Relaxed surfaces of Si2Te (Pmmn)

Miller indices refer to the conventional cell with roughly a = 3.9 Å, b = 5.7 Å, c = 7.4 Å. A slab's termination, or an adsorbate's site, needn't be the most stable one. Unless it was free, the lattice is the bulk crystal's, which may come from another functional.

A (001) slab (8 Si and 4 Te atoms), relaxed in r2SCAN+rVV10:
12
Lattice="3.9692 0 0 0 5.6688 0 0 0 26.0458" pbc="T T F"
Te 1.985 2.834 7.116
Si 1.985 1.179 9.035
Si 1.985 4.49 9.035
Si 0 1.659 10.27
Si 0 4.009 10.27
Te 0 0 12.195
Te 1.985 2.834 13.85
Si 1.985 1.175 15.776
Si 1.985 4.494 15.776
Si 0 1.656 17.011
Si 0 4.013 17.011
Te 0 0 18.929
